Relaxed crystal structures

ScNbTe3 (P3m1), relaxed in r2SCAN+rVV10:
{"group": "P3m1", "cell": {"a": 3.848, "c": 10.565}, "sites": [["Nb", "1b", "1/3", "2/3", 0], ["Te", "1a", 0, 0, 0.8326], ["Te", "1a", 0, 0, 0.1674], ["Sc", "1c", "2/3", "1/3", 0.3576], ["Te", "1b", "1/3", "2/3", 0.5167]]}

MgNbTe2Cl (P3m1), relaxed in HSE06+D3:
{"group": "P3m1", "cell": {"a": 3.623, "c": 10.004}, "sites": [["Nb", "1b", "1/3", "2/3", 0], ["Te", "1a", 0, 0, 0.82], ["Te", "1a", 0, 0, 0.1826], ["Mg", "1c", "2/3", "1/3", 0.3819], ["Cl", "1b", "1/3", "2/3", 0.5079]]}

MgMo2(OH)Te4Cl (P3m1), relaxed in HSE06+D3:
{"group": "P3m1", "cell": {"a": 3.418, "c": 18.977}, "sites": [["Te", "1a", 0, 0, 0], ["Mo", "1b", "1/3", "2/3", 0.0947], ["Te", "1a", 0, 0, 0.1906], ["Te", "1b", "1/3", "2/3", 0.3527], ["Mo", "1a", 0, 0, 0.4475], ["Te", "1b", "1/3", "2/3", 0.5431], ["Cl", "1a", 0, 0, 0.7065], ["Mg", "1c", "2/3", "1/3", 0.7854], ["O", "1b", "1/3", "2/3", 0.8308], ["H", "1b", "1/3", "2/3", 0.8814]]}

MgMo2(OH)Te4Br (P3m1), relaxed in HSE06+D3:
{"group": "P3m1", "cell": {"a": 3.442, "c": 19.139}, "sites": [["Te", "1a", 0, 0, 0], ["Mo", "1b", "1/3", "2/3", 0.0934], ["Te", "1a", 0, 0, 0.188], ["Te", "1b", "1/3", "2/3", 0.3485], ["Mo", "1a", 0, 0, 0.442], ["Te", "1b", "1/3", "2/3", 0.5364], ["Br", "1a", 0, 0, 0.7008], ["Mg", "1c", "2/3", "1/3", 0.789], ["O", "1b", "1/3", "2/3", 0.8334], ["H", "1b", "1/3", "2/3", 0.8836]]}

Mg(OH)Br (P3m1), relaxed in HSE06+D3:
{"group": "P3m1", "cell": {"a": 3.441, "c": 5.312}, "sites": [["Br", "1a", 0, 0, 0], ["Mg", "1c", "2/3", "1/3", 0.3386], ["O", "1b", "1/3", "2/3", 0.4757], ["H", "1b", "1/3", "2/3", 0.6577]]}

CuWTe2Cl (P3m1), relaxed in HSE06+D3:
{"group": "P3m1", "cell": {"a": 3.501, "c": 10.064}, "sites": [["W", "1b", "1/3", "2/3", 0], ["Te", "1a", 0, 0, 0.8212], ["Te", "1a", 0, 0, 0.175], ["Cu", "1a", 0, 0, 0.4197], ["Cl", "1b", "1/3", "2/3", 0.5264]]}

YNbOTe2 (R-3m), relaxed in HSE06+D3:
{"group": "R-3m", "cell": {"a": 3.69, "c": 52.712}, "sites": [["Y", "6c", 0, 0, 0.3603], ["O", "6c", 0, 0, 0.3169], ["Nb", "6c", 0, 0, 0.7708], ["Te", "6c", 0, 0, 0.0705], ["Te", "6c", 0, 0, 0.1379]]}

Si2Te3 (P-31m), relaxed in r2SCAN+rVV10:
{"group": "P-31m", "cell": {"a": 6.948, "c": 7.88}, "sites": [["Si", "4h", "1/3", "2/3", 0.1475], ["Te", "6k", 0.3273, 0, 0.2674]]}

BiInSi2Te6 (P312), relaxed in r2SCAN+rVV10:
{"group": "P312", "cell": {"a": 7.172, "c": 7.298}, "sites": [["In", "1c", "1/3", "2/3", 0], ["Bi", "1e", "2/3", "1/3", 0], ["Si", "2g", 0, 0, 0.1587], ["Te", "6l", 0.3252, 0.9847, 0.2669]]}

Si2Te3 (C2), relaxed in HSE06+D3:
{"group": "C2", "cell": {"a": 7.305, "b": 11.762, "c": 7.21, "beta": 104.92}, "sites": [["Si", "4c", 0.0479, 0.338, 0.1644], ["Si", "4c", 0.1627, 0.656, 0.0552], ["Te", "4c", 0.7428, 0.3313, 0.2598], ["Te", "4c", 0.2699, 0.497, 0.2906], ["Te", "4c", 0.235, 0.159, 0.2519]]}
